Relaxed structures from a DFT study of B at the Σ11 (332)[1-10] symmetric tilt grain boundary in bcc Mo

They can include metastable forms and reference structures, such as a clean host or a free molecule. Learned potentials proposed many of the starting structures, and made any amorphous part.

A periodic cell (BMo152), relaxed in r2SCAN with the first 24 atoms held:
153
Lattice="8.9117 5.225 0 -8.9117 5.225 0 0 0 25.9668" pbc="T T T"
Mo 0 1.098 0.653
Mo -4.456 6.323 0.653
Mo 0 6.323 0.653
Mo 4.456 6.323 0.653
Mo -6.684 4.911 0.96
Mo -2.228 4.911 0.96
Mo 2.228 4.911 0.96
Mo 6.684 4.911 0.96
Mo -4.456 3.46 1.868
Mo 0 3.46 1.868
Mo 4.456 3.46 1.868
Mo 0 8.685 1.868
Mo 0 0.848 24.099
Mo -4.456 6.073 24.099
Mo 0 6.073 24.099
Mo 4.456 6.073 24.099
Mo -2.228 2.299 25.007
Mo 2.228 2.299 25.007
Mo -2.228 7.524 25.007
Mo 2.228 7.524 25.007
Mo -4.456 3.711 25.314
Mo 0 3.711 25.314
Mo 4.456 3.711 25.314
Mo 0 8.936 25.314
Mo -2.229 2.019 2.444
Mo 2.227 2.019 2.443
Mo -2.229 7.244 2.446
Mo 2.227 7.247 2.443
Mo 0 0.577 3.146
Mo -4.455 5.802 3.146
Mo -0.002 5.801 3.141
Mo 4.459 5.801 3.142
Mo -6.683 4.388 3.774
Mo -2.229 4.386 3.778
Mo 2.229 4.388 3.771
Mo 6.686 4.386 3.777
Mo -4.454 2.954 4.483
Mo -0.002 2.953 4.482
Mo 4.457 2.953 4.483
Mo -0.003 8.179 4.483
Mo -2.225 1.524 5.135
Mo 2.23 1.53 5.131
Mo -2.226 6.749 5.134
Mo 2.231 6.752 5.121
Mo -0.002 0.094 5.807
Mo -4.452 5.319 5.809
Mo -0.005 5.316 5.801
Mo 4.465 5.315 5.801
Mo -2.231 3.888 6.48
Mo 2.229 3.884 6.466
Mo -2.221 9.113 6.48
Mo 2.229 9.132 6.475
Mo -0.008 2.453 7.143
Mo -4.44 7.677 7.144
Mo -0.008 7.692 7.142
Mo 4.471 7.691 7.143
Mo -6.682 6.246 7.823
Mo -2.224 6.246 7.845
Mo 6.684 6.244 7.845
Mo 2.23 6.277 7.754
Mo -0.015 4.827 8.446
Mo 4.477 4.827 8.444
Mo -4.442 4.828 8.487
Mo -0.006 10.054 8.487
Mo 2.234 3.371 9.11
Mo 2.233 8.633 9.146
Mo -2.209 3.388 9.215
Mo -2.237 8.612 9.215
Mo 0.001 1.966 9.798
Mo -4.451 7.19 9.797
Mo -0.021 7.204 9.814
Mo 4.485 7.203 9.815
Mo 2.232 5.798 10.272
Mo -2.183 5.702 10.613
Mo 6.648 5.704 10.611
Mo -6.68 5.773 10.566
Mo 0.073 4.267 11.022
Mo 4.395 4.265 11.022
Mo -4.456 4.286 11.053
Mo 0.008 9.511 11.052
Mo 2.233 8.193 11.995
Mo -0.012 1.451 12.292
B 2.24 5.02 12.27
Mo 4.292 6.649 12.324
Mo -4.439 6.674 12.291
Mo 0.168 6.651 12.323
Mo -2.255 2.792 12.472
Mo -2.188 8.013 12.467
Mo 2.233 2.767 12.721
Mo -4.422 4.199 13.593
Mo 0.044 4.213 13.574
Mo 4.42 4.211 13.572
Mo -0.025 9.425 13.593
Mo -6.68 5.586 14.04
Mo -2.192 5.65 14.042
Mo 6.655 5.648 14.04
Mo 2.23 5.678 14.327
Mo -0.006 1.844 14.816
Mo -4.442 7.07 14.815
Mo -0.013 7.083 14.846
Mo 4.475 7.082 14.847
Mo -2.203 3.259 15.437
Mo -2.246 8.485 15.438
Mo 2.23 8.489 15.443
Mo 2.232 3.22 15.5
Mo -4.443 4.693 16.141
Mo -0.005 9.916 16.141
Mo -0.012 4.681 16.177
Mo 4.473 4.682 16.177
Mo -6.681 6.085 16.79
Mo -2.226 6.1 16.79
Mo 6.686 6.099 16.79
Mo 2.229 6.106 16.87
Mo 0.001 2.297 17.485
Mo -4.451 7.522 17.485
Mo -0.006 7.53 17.493
Mo 4.466 7.531 17.491
Mo -2.229 3.717 18.149
Mo -2.224 8.942 18.149
Mo 2.23 8.954 18.148
Mo 2.231 3.715 18.165
Mo -4.452 5.142 18.817
Mo -0.009 5.14 18.83
Mo 4.468 5.141 18.829
Mo 0 10.368 18.817
Mo -2.227 1.341 19.492
Mo 2.228 1.34 19.497
Mo -2.228 6.566 19.494
Mo 2.228 6.571 19.503
Mo -4.457 2.762 20.162
Mo -0.002 2.758 20.16
Mo 4.458 2.758 20.162
Mo 0.002 7.988 20.162
Mo -6.683 4.19 20.84
Mo -2.23 4.186 20.84
Mo 2.229 4.186 20.841
Mo 6.686 4.186 20.841
Mo -0.002 0.378 21.484
Mo -4.456 5.602 21.484
Mo -0.003 5.603 21.491
Mo 4.456 5.602 21.491
Mo -2.228 1.807 22.19
Mo 2.228 1.807 22.191
Mo -2.227 7.033 22.191
Mo 2.228 7.033 22.193
Mo -4.456 3.212 22.825
Mo -0.001 3.21 22.825
Mo 4.456 3.21 22.826
Mo -0.001 8.436 22.825
Mo -6.684 4.654 23.519
Mo -2.229 4.653 23.522
Mo 2.227 4.652 23.525
Mo 6.683 4.653 23.522

A periodic cell (Mo152), relaxed in r2SCAN with the first 24 atoms held:
152
Lattice="8.9117 5.225 0 -8.9117 5.225 0 0 0 25.9668" pbc="T T T"
Mo 0 1.098 0.653
Mo -4.456 6.323 0.653
Mo 0 6.323 0.653
Mo 4.456 6.323 0.653
Mo -6.684 4.911 0.96
Mo -2.228 4.911 0.96
Mo 2.228 4.911 0.96
Mo 6.684 4.911 0.96
Mo -4.456 3.46 1.868
Mo 0 3.46 1.868
Mo 4.456 3.46 1.868
Mo 0 8.685 1.868
Mo 0 0.848 24.099
Mo -4.456 6.073 24.099
Mo 0 6.073 24.099
Mo 4.456 6.073 24.099
Mo -2.228 2.299 25.007
Mo 2.228 2.299 25.007
Mo -2.228 7.524 25.007
Mo 2.228 7.524 25.007
Mo -4.456 3.711 25.314
Mo 0 3.711 25.314
Mo 4.456 3.711 25.314
Mo 0 8.936 25.314
Mo -2.229 2.013 2.45
Mo 2.227 2.013 2.452
Mo -2.229 7.238 2.451
Mo 2.227 7.239 2.451
Mo 0 0.569 3.153
Mo -4.456 5.793 3.153
Mo 0 5.794 3.153
Mo 4.455 5.793 3.153
Mo -6.683 4.375 3.786
Mo -2.227 4.375 3.788
Mo 2.229 4.377 3.785
Mo 6.685 4.375 3.787
Mo -4.456 2.939 4.493
Mo -0.003 2.94 4.493
Mo 4.455 2.94 4.493
Mo -0.003 8.164 4.493
Mo -2.227 1.508 5.147
Mo 2.23 1.511 5.148
Mo -2.226 6.733 5.147
Mo 2.23 6.734 5.146
Mo 0.001 0.075 5.819
Mo -4.456 5.3 5.819
Mo 0.002 5.299 5.82
Mo 4.455 5.299 5.82
Mo -2.229 3.869 6.495
Mo 2.227 3.867 6.492
Mo -2.227 9.094 6.495
Mo 2.228 9.093 6.493
Mo 0 2.436 7.161
Mo -4.452 7.661 7.161
Mo 0.002 7.661 7.162
Mo 4.458 7.661 7.161
Mo -6.684 6.222 7.851
Mo -2.226 6.223 7.852
Mo 2.228 6.222 7.854
Mo 6.683 6.222 7.852
Mo -4.455 4.8 8.489
Mo 0.001 4.803 8.489
Mo 4.458 4.802 8.488
Mo 0.002 10.025 8.489
Mo -2.232 3.361 9.202
Mo 2.23 3.361 9.198
Mo -2.221 8.587 9.203
Mo 2.23 8.576 9.19
Mo -0.005 1.941 9.811
Mo -4.451 7.166 9.811
Mo -0.002 7.165 9.825
Mo 4.46 7.164 9.825
Mo -6.683 5.72 10.574
Mo -2.227 5.689 10.594
Mo 2.23 5.69 10.583
Mo 6.685 5.689 10.594
Mo -4.464 4.252 11.04
Mo -0.001 4.253 11.027
Mo 4.461 4.254 11.027
Mo 0.012 9.477 11.04
Mo 2.234 8.081 12.133
Mo 0.001 1.453 12.291
Mo -4.452 6.678 12.291
Mo 0.011 6.678 12.315
Mo 4.448 6.678 12.316
Mo -2.225 2.832 12.533
Mo 2.235 2.83 12.491
Mo -2.218 8.057 12.531
Mo -4.432 4.228 13.578
Mo 0.009 4.226 13.566
Mo 4.46 4.226 13.567
Mo -0.012 9.453 13.578
Mo -6.678 5.634 14.038
Mo -2.217 5.67 14.064
Mo 2.234 5.662 14.06
Mo 6.686 5.67 14.064
Mo 0.013 1.875 14.796
Mo -4.458 7.101 14.796
Mo 0.009 7.103 14.808
Mo 4.456 7.103 14.809
Mo -2.216 3.277 15.439
Mo 2.233 3.273 15.431
Mo -2.23 8.502 15.44
Mo 2.232 8.505 15.419
Mo -4.45 4.713 16.133
Mo 0.005 4.709 16.134
Mo 4.46 4.71 16.134
Mo 0.004 9.937 16.133
Mo -6.68 6.117 16.774
Mo -2.225 6.121 16.774
Mo 2.231 6.118 16.779
Mo 6.688 6.121 16.775
Mo 0.008 2.321 17.466
Mo -4.455 7.546 17.467
Mo 0.005 7.546 17.466
Mo 4.459 7.547 17.467
Mo -2.224 3.737 18.131
Mo 2.232 3.74 18.128
Mo -2.226 8.962 18.131
Mo 2.231 8.964 18.127
Mo -4.452 5.159 18.805
Mo 0.002 5.16 18.807
Mo 4.461 5.16 18.806
Mo 0.002 10.384 18.805
Mo -2.226 1.358 19.478
Mo 2.229 1.355 19.478
Mo -2.226 6.583 19.478
Mo 2.229 6.582 19.477
Mo -4.457 2.774 20.146
Mo 0.003 2.774 20.145
Mo 4.456 2.773 20.145
Mo 0.003 8 20.146
Mo -6.682 4.198 20.825
Mo -2.227 4.198 20.827
Mo 2.23 4.197 20.825
Mo 6.685 4.198 20.827
Mo 0 0.387 21.475
Mo -4.456 5.612 21.474
Mo 0 5.612 21.475
Mo 4.456 5.612 21.475
Mo -2.227 1.815 22.18
Mo 2.229 1.815 22.181
Mo -2.227 7.041 22.181
Mo 2.229 7.039 22.181
Mo -4.456 3.216 22.818
Mo 0.001 3.215 22.819
Mo 4.455 3.215 22.819
Mo 0 8.441 22.818
Mo -6.684 4.658 23.512
Mo -2.229 4.658 23.513
Mo 2.227 4.658 23.513
Mo 6.683 4.658 23.513

A periodic cell (BMo152), relaxed in r2SCAN with the first 24 atoms held:
153
Lattice="8.9117 5.225 0 -8.9117 5.225 0 0 0 25.9668" pbc="T T T"
Mo 0 1.098 0.653
Mo -4.456 6.323 0.653
Mo 0 6.323 0.653
Mo 4.456 6.323 0.653
Mo -6.684 4.911 0.96
Mo -2.228 4.911 0.96
Mo 2.228 4.911 0.96
Mo 6.684 4.911 0.96
Mo -4.456 3.46 1.868
Mo 0 3.46 1.868
Mo 4.456 3.46 1.868
Mo 0 8.685 1.868
Mo 0 0.848 24.099
Mo -4.456 6.073 24.099
Mo 0 6.073 24.099
Mo 4.456 6.073 24.099
Mo -2.228 2.299 25.007
Mo 2.228 2.299 25.007
Mo -2.228 7.524 25.007
Mo 2.228 7.524 25.007
Mo -4.456 3.711 25.314
Mo 0 3.711 25.314
Mo 4.456 3.711 25.314
Mo 0 8.936 25.314
Mo -2.233 2.02 2.441
Mo 2.225 2.02 2.448
Mo -2.232 7.245 2.446
Mo 2.225 7.247 2.445
Mo -0.007 0.576 3.143
Mo -4.459 5.8 3.144
Mo -0.006 5.803 3.145
Mo 4.449 5.802 3.145
Mo -6.688 4.386 3.777
Mo -2.235 4.389 3.776
Mo 2.221 4.389 3.773
Mo 6.679 4.387 3.777
Mo -4.465 2.952 4.483
Mo -0.012 2.954 4.477
Mo 4.449 2.951 4.483
Mo -0.009 8.176 4.484
Mo -2.244 1.525 5.127
Mo 2.223 1.524 5.125
Mo -2.235 6.75 5.133
Mo 2.22 6.752 5.134
Mo -0.012 0.087 5.804
Mo -4.466 5.319 5.81
Mo -0.01 5.322 5.805
Mo 4.439 5.315 5.804
Mo -2.246 3.889 6.477
Mo 2.218 3.89 6.461
Mo -2.24 9.109 6.476
Mo 2.219 9.11 6.482
Mo -0.024 2.459 7.112
Mo -4.46 7.683 7.145
Mo -0.008 7.678 7.155
Mo 4.442 7.688 7.155
Mo -6.7 6.239 7.817
Mo 6.639 6.237 7.81
Mo -2.238 6.252 7.839
Mo 2.219 6.252 7.834
Mo -4.47 4.829 8.486
Mo -0.023 4.825 8.467
Mo 4.452 4.831 8.48
Mo -0.016 10.025 8.466
Mo 2.211 3.386 9.11
Mo -2.266 3.399 9.183
Mo -2.229 8.608 9.191
Mo 2.219 8.603 9.187
Mo -0.147 1.921 9.691
Mo -4.439 7.206 9.812
Mo -0.001 7.19 9.836
Mo 4.442 7.209 9.835
Mo 2.228 5.75 10.539
Mo -6.686 5.805 10.516
Mo -2.228 5.751 10.549
Mo 6.649 5.739 10.565
B 1.488 2.607 10.992
Mo -4.464 4.32 11.093
Mo 0.007 4.286 11.057
Mo 4.443 4.31 11.06
Mo -0.004 9.543 11.073
Mo -2.242 2.867 12.127
Mo -2.212 8.09 12.076
Mo 2.228 8.154 12.052
Mo 0.027 1.491 12.291
Mo -4.43 6.707 12.337
Mo 0.036 6.716 12.342
Mo 4.425 6.713 12.345
Mo 2.305 2.894 12.912
Mo -4.421 4.191 13.632
Mo 0.024 4.211 13.633
Mo 4.511 4.214 13.62
Mo 0.011 9.426 13.616
Mo -2.199 5.608 14.016
Mo 6.717 5.627 14.016
Mo 2.26 5.686 14.04
Mo -6.664 5.589 14.062
Mo 0.009 1.833 14.847
Mo 0.011 7.073 14.85
Mo 4.505 7.073 14.847
Mo -4.399 7.057 14.865
Mo -2.193 3.25 15.461
Mo 2.265 3.245 15.523
Mo -2.2 8.475 15.462
Mo 2.252 8.471 15.451
Mo 0.024 9.914 16.149
Mo -4.428 4.687 16.153
Mo 0.024 4.695 16.155
Mo 4.488 4.694 16.159
Mo -6.66 6.086 16.796
Mo -2.201 6.094 16.805
Mo 2.252 6.104 16.797
Mo 6.708 6.096 16.802
Mo 0.02 2.297 17.498
Mo -4.428 7.52 17.502
Mo 0.021 7.524 17.49
Mo 4.481 7.524 17.489
Mo -2.206 3.72 18.146
Mo -2.208 8.945 18.147
Mo 2.247 8.941 18.148
Mo 2.245 3.718 18.158
Mo -4.44 5.139 18.822
Mo 0.019 5.143 18.826
Mo 4.474 5.143 18.826
Mo 0.021 10.365 18.82
Mo -2.214 1.338 19.493
Mo 2.244 1.337 19.498
Mo -2.211 6.564 19.495
Mo 2.244 6.569 19.491
Mo -4.442 2.76 20.16
Mo 0.009 2.758 20.162
Mo 4.473 2.759 20.163
Mo 0.012 7.986 20.162
Mo -6.672 4.186 20.841
Mo -2.216 4.185 20.838
Mo 2.24 4.185 20.84
Mo 6.696 4.185 20.838
Mo 0.008 0.377 21.485
Mo -4.447 5.602 21.485
Mo 0.009 5.603 21.484
Mo 4.463 5.603 21.484
Mo -2.221 1.805 22.192
Mo 2.235 1.807 22.191
Mo -2.221 7.031 22.194
Mo 2.236 7.031 22.191
Mo -4.45 3.21 22.825
Mo 0.005 3.21 22.826
Mo 4.462 3.21 22.826
Mo 0.005 8.435 22.826
Mo -6.682 4.652 23.52
Mo -2.224 4.653 23.519
Mo 2.23 4.654 23.523
Mo 6.686 4.653 23.52

A periodic cell (BMo151), relaxed in r2SCAN with the first 24 atoms held:
152
Lattice="8.9117 5.225 0 -8.9117 5.225 0 0 0 25.9668" pbc="T T T"
Mo 0 1.098 0.653
Mo -4.456 6.323 0.653
Mo 0 6.323 0.653
Mo 4.456 6.323 0.653
Mo -6.684 4.911 0.96
Mo -2.228 4.911 0.96
Mo 2.228 4.911 0.96
Mo 6.684 4.911 0.96
Mo -4.456 3.46 1.868
Mo 0 3.46 1.868
Mo 4.456 3.46 1.868
Mo 0 8.685 1.868
Mo 0 0.848 24.099
Mo -4.456 6.073 24.099
Mo 0 6.073 24.099
Mo 4.456 6.073 24.099
Mo -2.228 2.299 25.007
Mo 2.228 2.299 25.007
Mo -2.228 7.524 25.007
Mo 2.228 7.524 25.007
Mo -4.456 3.711 25.314
Mo 0 3.711 25.314
Mo 4.456 3.711 25.314
Mo 0 8.936 25.314
Mo -2.228 2.022 2.463
Mo 2.228 2.023 2.461
Mo -2.229 7.248 2.461
Mo 2.227 7.248 2.463
Mo 0.002 0.58 3.16
Mo -4.456 5.803 3.16
Mo -0.001 5.804 3.161
Mo 4.456 5.802 3.158
Mo -6.683 4.391 3.798
Mo -2.228 4.391 3.8
Mo 2.227 4.389 3.799
Mo 6.686 4.39 3.799
Mo -4.456 2.956 4.507
Mo 0.002 2.958 4.506
Mo 4.455 2.956 4.502
Mo -0.002 8.184 4.505
Mo -2.225 1.53 5.159
Mo 2.234 1.532 5.167
Mo -2.23 6.757 5.167
Mo 2.23 6.755 5.16
Mo 0.006 0.1 5.842
Mo -4.456 5.325 5.842
Mo -0.003 5.327 5.843
Mo 4.457 5.315 5.839
Mo -2.227 3.897 6.513
Mo 2.229 3.89 6.515
Mo -2.226 9.116 6.515
Mo 2.23 9.122 6.513
Mo 0.009 2.468 7.183
Mo -4.452 7.691 7.201
Mo -0.003 7.693 7.183
Mo 4.46 7.689 7.183
Mo -6.666 6.261 7.888
Mo -2.243 6.262 7.888
Mo 2.227 6.254 7.867
Mo 6.69 6.254 7.864
Mo -4.453 4.848 8.51
Mo -0.009 4.837 8.519
Mo 4.459 4.819 8.514
Mo 0.016 10.061 8.52
Mo -2.225 3.395 9.222
Mo 2.246 3.389 9.246
Mo -2.238 8.614 9.247
Mo 2.232 8.619 9.221
Mo 0.012 1.979 9.844
Mo -0.005 7.205 9.844
Mo 4.463 7.202 9.831
Mo -4.452 7.194 9.985
Mo -6.613 5.787 10.647
Mo -2.289 5.785 10.648
Mo 2.226 5.756 10.561
Mo 6.695 5.756 10.56
Mo -4.454 4.323 11.099
Mo 0.019 4.321 11.09
Mo 4.462 4.378 11.084
Mo -0.008 9.544 11.091
Mo -2.193 2.896 12.068
Mo 2.203 8.122 12.061
Mo 0.018 1.483 12.319
Mo 2.354 2.742 12.287
B -4.455 6.314 12.333
Mo -0.013 6.708 12.319
Mo 4.458 6.756 12.327
Mo -2.343 7.97 12.288
Mo -4.454 4.185 13.59
Mo 0.03 4.166 13.604
Mo 4.456 4.211 13.569
Mo -0.03 9.392 13.604
Mo -6.633 5.605 13.888
Mo -2.274 5.605 13.892
Mo 2.225 5.613 13.994
Mo 6.686 5.614 13.992
Mo -4.455 7.026 14.62
Mo 0 1.812 14.815
Mo 0.001 7.037 14.813
Mo 4.458 7.033 14.832
Mo -2.228 3.233 15.404
Mo 2.249 3.215 15.391
Mo -2.248 8.442 15.389
Mo 2.229 8.459 15.404
Mo -4.456 4.688 16.1
Mo -0.009 4.675 16.104
Mo 4.456 4.651 16.097
Mo 0.011 9.9 16.102
Mo -6.662 6.088 16.718
Mo -2.249 6.088 16.718
Mo 2.227 6.076 16.75
Mo 6.684 6.076 16.752
Mo 0.007 2.287 17.447
Mo -4.455 7.513 17.429
Mo -0.006 7.511 17.448
Mo 4.457 7.505 17.448
Mo -2.229 3.707 18.101
Mo 2.23 3.702 18.098
Mo -2.229 8.928 18.097
Mo 2.229 8.932 18.101
Mo -4.455 5.131 18.773
Mo -0.004 5.132 18.778
Mo 4.456 5.123 18.782
Mo 0.007 10.356 18.779
Mo 2.231 1.33 19.449
Mo -2.232 6.554 19.45
Mo -2.227 1.331 19.455
Mo 2.227 6.555 19.455
Mo 4.455 2.749 20.125
Mo -4.456 2.752 20.128
Mo 0 2.752 20.128
Mo -0.001 7.978 20.128
Mo -6.683 4.179 20.808
Mo -2.228 4.179 20.807
Mo 2.227 4.176 20.807
Mo 6.685 4.176 20.807
Mo 0 0.373 21.46
Mo -4.458 5.598 21.458
Mo -0.002 5.598 21.459
Mo 4.455 5.596 21.461
Mo -2.227 1.8 22.169
Mo 2.229 1.801 22.167
Mo -2.228 7.027 22.167
Mo 2.228 7.025 22.169
Mo -4.456 3.207 22.808
Mo -0.001 3.207 22.81
Mo 4.455 3.206 22.81
Mo -0.001 8.431 22.81
Mo -6.685 4.651 23.503
Mo -2.228 4.652 23.503
Mo 2.227 4.651 23.504
Mo 6.683 4.651 23.505

A periodic cell (BMo152), relaxed in r2SCAN with the first 24 atoms held:
153
Lattice="8.9117 5.225 0 -8.9117 5.225 0 0 0 25.9668" pbc="T T T"
Mo 0 1.098 0.653
Mo -4.456 6.323 0.653
Mo 0 6.323 0.653
Mo 4.456 6.323 0.653
Mo -6.684 4.911 0.96
Mo -2.228 4.911 0.96
Mo 2.228 4.911 0.96
Mo 6.684 4.911 0.96
Mo -4.456 3.46 1.868
Mo 0 3.46 1.868
Mo 4.456 3.46 1.868
Mo 0 8.685 1.868
Mo 0 0.848 24.099
Mo -4.456 6.073 24.099
Mo 0 6.073 24.099
Mo 4.456 6.073 24.099
Mo -2.228 2.299 25.007
Mo 2.228 2.299 25.007
Mo -2.228 7.524 25.007
Mo 2.228 7.524 25.007
Mo -4.456 3.711 25.314
Mo 0 3.711 25.314
Mo 4.456 3.711 25.314
Mo 0 8.936 25.314
Mo -2.228 2.022 2.449
Mo 2.227 2.022 2.447
Mo -2.23 7.247 2.448
Mo 2.227 7.249 2.446
Mo -0.002 5.803 3.147
Mo 4.458 5.804 3.147
Mo 0.004 0.578 3.151
Mo -4.46 5.802 3.152
Mo -6.683 4.393 3.79
Mo -2.231 4.389 3.784
Mo 2.229 4.387 3.777
Mo 6.688 4.388 3.784
Mo -0.001 2.949 4.486
Mo 4.456 2.95 4.486
Mo -4.459 2.955 4.487
Mo 0.001 8.181 4.486
Mo -2.221 1.527 5.139
Mo 2.23 1.524 5.147
Mo -2.23 6.751 5.138
Mo 2.23 6.762 5.135
Mo 0.012 0.091 5.828
Mo -4.465 5.318 5.829
Mo -0.005 5.324 5.804
Mo 4.462 5.324 5.805
Mo -2.235 3.885 6.484
Mo 2.229 3.906 6.452
Mo -2.218 9.11 6.484
Mo 2.229 9.114 6.494
Mo 0.013 2.463 7.154
Mo -4.463 7.689 7.152
Mo -0.001 7.684 7.153
Mo 4.463 7.685 7.153
Mo -2.242 6.239 7.835
Mo 6.702 6.239 7.834
Mo 2.23 6.282 7.817
Mo -6.683 6.255 7.903
Mo -4.466 4.802 8.497
Mo -0.02 4.834 8.47
Mo 4.482 4.837 8.47
Mo 0.015 10.027 8.498
Mo 2.234 3.572 9.109
Mo -2.201 3.363 9.164
Mo -2.247 8.588 9.162
Mo 2.231 8.572 9.237
Mo 0.027 1.95 9.828
Mo -4.479 7.175 9.828
Mo -0.007 7.154 9.798
Mo 4.468 7.156 9.799
B 2.23 1.688 10.129
Mo -2.214 5.733 10.538
Mo 6.676 5.733 10.543
Mo 2.231 5.768 10.596
Mo -4.314 4.188 11.053
Mo 0 4.285 11.067
Mo 4.464 4.284 11.068
Mo -0.132 9.412 11.05
Mo -6.68 5.225 11.408
Mo 2.233 2.933 12.023
Mo -2.186 2.837 12.111
Mo -2.26 8.065 12.105
Mo 0.015 1.461 12.34
Mo -4.462 6.685 12.342
Mo -0.026 6.651 12.316
Mo 4.484 6.652 12.314
Mo 2.232 8 12.642
Mo -4.508 4.195 13.584
Mo 0 4.183 13.611
Mo 4.463 4.184 13.611
Mo 0.058 9.42 13.582
Mo -2.241 5.587 14.021
Mo 2.231 5.586 14.027
Mo 6.703 5.586 14.019
Mo -6.681 5.666 14.146
Mo -0.025 1.84 14.834
Mo -4.429 7.064 14.835
Mo 0.002 7.058 14.821
Mo 4.46 7.056 14.819
Mo -2.245 3.241 15.433
Mo -2.205 8.466 15.432
Mo 2.23 3.247 15.452
Mo 2.231 8.446 15.473
Mo -4.451 4.677 16.149
Mo -0.002 4.678 16.14
Mo 4.464 4.678 16.14
Mo -0.001 9.902 16.149
Mo -6.683 6.091 16.798
Mo -2.223 6.085 16.781
Mo 2.23 6.082 16.782
Mo 6.682 6.086 16.781
Mo -0.004 2.293 17.481
Mo -4.446 7.518 17.481
Mo 0.003 7.513 17.479
Mo 4.458 7.513 17.479
Mo -2.228 3.712 18.135
Mo 2.229 3.712 18.139
Mo -2.224 8.936 18.134
Mo 2.229 8.933 18.145
Mo -4.452 5.134 18.813
Mo 0.003 5.134 18.811
Mo 4.457 5.134 18.811
Mo -0.002 10.358 18.813
Mo -2.228 1.332 19.483
Mo 2.229 1.336 19.482
Mo -2.227 6.557 19.482
Mo 2.229 6.558 19.487
Mo -4.453 2.754 20.152
Mo -0.002 2.754 20.152
Mo 4.458 2.755 20.152
Mo -0.003 7.978 20.152
Mo -6.683 4.18 20.834
Mo -2.227 4.18 20.831
Mo 2.228 4.182 20.835
Mo 6.684 4.18 20.831
Mo -0.001 0.374 21.481
Mo -4.457 5.598 21.481
Mo -0.001 5.598 21.478
Mo 4.456 5.599 21.478
Mo -2.227 1.803 22.186
Mo 2.229 1.805 22.185
Mo -2.228 7.027 22.186
Mo 2.229 7.029 22.186
Mo -4.455 3.207 22.822
Mo -0.001 3.208 22.821
Mo 4.456 3.208 22.821
Mo -0.002 8.432 22.822
Mo -6.685 4.651 23.519
Mo -2.229 4.651 23.517
Mo 2.227 4.651 23.514
Mo 6.684 4.651 23.517
